Relaxed structures: Bi(0001) on Sc2Si2O7(110) (thortveitite structure)

The metal film is strained to fit the substrate, and the learned potential PET-MAD placed it. DFT then relaxed the substrate's upper half and the film's two nearest planes, with the rest of the film rigid.

The strained film alone (42 Bi atoms), relaxed in r2SCAN+rVV10:
42
Lattice="4.6766 0 0 1.0858 26.4671 0 0 0 33.0767" pbc="T T F"
Bi 2.108 20.571 17.722
Bi 4.248 24.353 17.728
Bi 0.686 1.643 17.758
Bi 2.847 5.419 17.758
Bi 4.994 9.228 17.764
Bi 2.442 13.011 17.831
Bi 4.594 16.764 17.787
Bi 2.692 7.999 19.348
Bi 4.478 19.373 19.337
Bi 1.946 23.139 19.328
Bi 3.05 0.441 19.364
Bi 0.541 4.216 19.37
Bi 4.818 11.776 19.414
Bi 2.288 15.595 19.421
Bi 2.769 3.094 21.876
Bi 4.928 6.875 21.876
Bi 2.411 10.656 21.876
Bi 4.57 14.437 21.876
Bi 2.053 18.218 21.876
Bi 4.212 21.999 21.876
Bi 1.695 25.78 21.876
Bi 0.49 1.834 23.488
Bi 2.649 5.615 23.488
Bi 4.809 9.396 23.488
Bi 2.292 13.177 23.488
Bi 4.451 16.958 23.488
Bi 1.934 20.739 23.488
Bi 4.093 24.52 23.488
Bi 2.888 0.574 25.887
Bi 0.371 4.355 25.887
Bi 2.53 8.136 25.887
Bi 4.689 11.917 25.887
Bi 2.172 15.698 25.887
Bi 4.332 19.479 25.887
Bi 1.814 23.26 25.887
Bi 2.769 3.094 27.5
Bi 4.928 6.875 27.5
Bi 2.411 10.656 27.5
Bi 4.57 14.437 27.5
Bi 2.053 18.218 27.5
Bi 4.212 21.999 27.5
Bi 1.695 25.78 27.5

The substrate's slab alone (70 O, 20 Sc and 20 Si atoms), relaxed in r2SCAN+rVV10:
110
Lattice="4.6766 0 0 1.0858 26.4671 0 0 0 33.0767" pbc="T T F"
O 0.089 0.569 5.5
O 4.047 5.862 5.5
O 3.329 11.156 5.5
O 2.611 16.449 5.5
O 1.893 21.742 5.5
O 1.782 2.841 5.71
O 1.063 8.134 5.71
O 5.022 13.427 5.71
O 4.304 18.721 5.71
O 3.586 24.014 5.71
Sc 2.635 4.608 6.15
Sc 1.917 9.902 6.15
Sc 1.199 15.195 6.15
Sc 5.157 20.488 6.15
Sc 4.439 25.782 6.15
Si 1.006 1.584 6.372
Si 0.288 6.877 6.372
Si 4.246 12.171 6.372
Si 3.528 17.464 6.372
Si 2.81 22.758 6.372
O 2.092 0.571 7.137
O 1.374 5.864 7.137
O 0.656 11.158 7.137
O 4.614 16.451 7.137
O 3.896 21.744 7.137
O 4.749 2.179 7.575
O 4.031 7.473 7.575
O 3.313 12.766 7.575
O 2.595 18.06 7.575
O 1.877 23.353 7.575
O 3.24 4.307 8.031
O 2.522 9.6 8.031
O 1.804 14.894 8.031
O 1.086 20.187 8.031
O 5.044 25.48 8.031
Si 4.132 3.122 8.72
Si 3.414 8.415 8.72
Si 2.696 13.709 8.72
Si 1.977 19.002 8.72
Si 1.259 24.296 8.72
Sc 2.526 0.227 9.165
Sc 1.808 5.521 9.165
Sc 1.09 10.814 9.165
Sc 5.048 16.108 9.165
Sc 4.33 21.401 9.165
O 3.183 2.132 9.595
O 0.653 3.803 9.593
O 2.465 7.425 9.595
O 4.612 9.096 9.593
O 1.747 12.719 9.595
O 3.893 14.39 9.593
O 1.028 18.012 9.595
O 3.175 19.683 9.593
O 4.987 23.305 9.595
O 2.457 24.977 9.593
O 1.124 0.99 10.573
O 0.406 6.284 10.573
O 4.365 11.577 10.573
O 3.646 16.87 10.573
O 2.928 22.164 10.573
O 2.898 4.669 10.755
O 2.18 9.962 10.755
O 1.462 15.256 10.755
O 5.421 20.549 10.755
O 4.702 25.843 10.755
Sc 1.794 2.896 11.09
Sc 1.076 8.189 11.09
Sc 5.034 13.482 11.09
Sc 4.316 18.776 11.09
Sc 3.598 24.069 11.09
Si 0.205 0.041 11.531
Si 4.163 5.334 11.531
Si 3.445 10.628 11.531
Si 2.727 15.921 11.531
Si 2.009 21.214 11.531
O 0.379 4.152 12.224
O 4.338 9.446 12.224
O 3.619 14.739 12.224
O 2.901 20.033 12.224
O 2.183 25.326 12.224
O 4.345 1.048 12.667
O 3.627 6.341 12.667
O 2.908 11.635 12.667
O 2.19 16.928 12.667
O 1.472 22.222 12.667
O 2.264 2.578 13.106
O 1.546 7.872 13.106
O 0.828 13.165 13.106
O 4.786 18.458 13.106
O 4.068 23.752 13.106
Si 3.377 1.593 13.869
Si 2.659 6.886 13.869
Si 1.941 12.18 13.869
Si 1.222 17.473 13.869
Si 5.181 22.767 13.869
Sc 1.017 3.853 14.092
Sc 4.975 9.147 14.092
Sc 4.257 14.44 14.092
Sc 3.539 19.733 14.092
Sc 2.821 25.027 14.092
O 2.625 0.313 14.514
O 1.906 5.607 14.514
O 1.188 10.9 14.514
O 5.147 16.194 14.514
O 4.429 21.487 14.514
O 4.269 2.618 14.755
O 3.551 7.911 14.755
O 2.832 13.204 14.755
O 2.114 18.498 14.755
O 1.396 23.791 14.755

The strained film alone (42 Bi atoms), relaxed in r2SCAN+rVV10:
42
Lattice="4.6766 0 0 1.0858 26.4671 0 0 0 33.0767" pbc="T T F"
Bi 0.698 1.546 16.916
Bi 2.857 5.327 16.916
Bi 5.016 9.108 16.916
Bi 2.499 12.889 16.916
Bi 4.659 16.67 16.916
Bi 2.141 20.451 16.916
Bi 4.301 24.232 16.916
Bi 3.068 0.337 18.52
Bi 0.551 4.118 18.52
Bi 2.711 7.899 18.52
Bi 4.87 11.68 18.52
Bi 2.353 15.461 18.52
Bi 4.512 19.242 18.52
Bi 1.995 23.023 18.52
Bi 2.823 2.988 21.025
Bi 0.306 6.769 21.025
Bi 2.465 10.55 21.025
Bi 4.625 14.331 21.025
Bi 2.107 18.112 21.025
Bi 4.267 21.893 21.025
Bi 1.75 25.674 21.025
Bi 0.544 1.728 22.638
Bi 2.704 5.509 22.638
Bi 4.863 9.29 22.638
Bi 2.346 13.071 22.638
Bi 4.505 16.852 22.638
Bi 1.988 20.633 22.638
Bi 4.147 24.414 22.638
Bi 2.942 0.467 25.036
Bi 0.425 4.248 25.036
Bi 2.585 8.029 25.036
Bi 4.744 11.81 25.036
Bi 2.227 15.591 25.036
Bi 4.386 19.372 25.036
Bi 1.869 23.153 25.036
Bi 2.823 2.988 26.649
Bi 0.306 6.769 26.649
Bi 2.465 10.55 26.649
Bi 4.625 14.331 26.649
Bi 2.107 18.112 26.649
Bi 4.267 21.893 26.649
Bi 1.75 25.674 26.649
